Relaxed point defects in BaCa3Pb2O8 (Pm)

Each is one defect in a periodic cell, named by the atoms that it adds and removes. Nearby atoms may have rearranged, and its site needn't be the most stable one. Unless it was free, the lattice is the bulk crystal's, which may come from another functional.

One Pb vacancy (Ba6Ca18O48Pb11), relaxed in r2SCAN:
83
Lattice="-5.8997 0 -10.1249 0.1696 0 -20.2262 -11.8842 -10.3007 -10.1367" pbc="T T T"
Ca -16.853 -10.246 -36.648
O -15.117 -8.628 -36.621
O -15.859 -10.281 -34.289
Pb -11.278 -5.148 -33.695
O -12.705 -6.861 -33.224
Ca -14.655 -10.291 -31.9
Ca -8.694 -3.425 -31.926
O -10.338 -5.144 -31.814
O -13.569 -8.588 -30.506
O -7.649 -1.681 -30.507
Ba -11.601 -6.85 -30.264
O -15.704 -10.263 -28.853
O -9.692 -3.451 -28.821
Pb -14.315 -8.583 -28.467
Pb -8.169 -5.004 -28.389
O -10.566 -8.406 -28.335
O -12.971 -6.842 -27.884
O -6.92 -3.307 -27.898
O -9.275 -5.239 -26.59
O -15.151 -8.588 -26.496
Ca -10.978 -6.905 -26.507
O -12.241 -8.59 -25.473
Ca -7.866 -6.853 -25.517
O -6.226 -5.097 -25.486
O -6.198 -1.732 -25.52
Ca -7.903 -3.39 -25.326
O -9.956 -6.91 -24.193
Pb -11.302 -5.168 -23.608
Pb -5.316 -1.705 -23.593
Pb -11.362 -8.59 -23.541
O -12.75 -6.808 -23.173
O -6.793 -3.405 -23.051
Ca -14.733 -10.257 -21.985
Ca -8.759 -6.881 -21.797
Ca -8.779 -3.443 -21.815
O -10.36 -8.583 -21.697
O -10.384 -5.189 -21.709
O -4.399 -1.687 -21.686
O -13.703 -8.587 -20.933
O -7.761 -5.174 -20.4
Ba -5.809 -3.375 -20.259
Ba -11.961 -10.224 -20.188
Ba -11.964 -6.946 -20.193
Ba -17.645 -10.292 -20.125
O -9.818 -6.906 -18.723
O -9.783 -3.406 -18.694
Pb -8.464 -5.205 -18.358
Pb -2.467 -1.662 -18.345
O -15.362 -8.952 -17.818
O -7.007 -3.573 -17.786
O -12.897 -6.511 -17.737
O -1.069 -0.03 -17.745
Ca -10.952 -6.844 -16.513
Ca -4.983 -3.447 -16.5
Ca -4.963 -0.031 -16.491
O -9.275 -5.137 -16.371
O -3.284 -1.739 -16.36
O -12.289 -8.59 -15.458
O -6.295 -5.13 -15.402
O -6.306 -1.783 -15.362
Ca -8.024 -6.869 -15.278
Ca -2.028 -0.007 -15.269
Ca -7.992 -3.484 -15.211
O -10.069 -6.873 -14.023
O -4.035 -3.445 -13.976
O -4.085 -0.001 -14.01
Pb -11.483 -8.587 -13.496
Pb -5.461 -1.726 -13.447
O -0.868 -0.067 -13.035
O -6.875 -3.467 -12.931
Ca -8.836 -6.915 -11.858
O -10.57 -8.586 -11.596
O -4.523 -1.718 -11.567
O -8 -5.168 -10.281
O -2.019 -1.698 -10.26
Ba -5.888 -3.49 -10.147
Pb -2.349 -1.861 -8.136
O -0.972 -0.387 -7.6
Ca -5.065 -3.418 -6.381
O -3.444 -1.643 -6.327
Ca -2.051 -0.042 -5.213
O -4.123 -3.431 -3.864
O -0.996 -0.01 -2.861
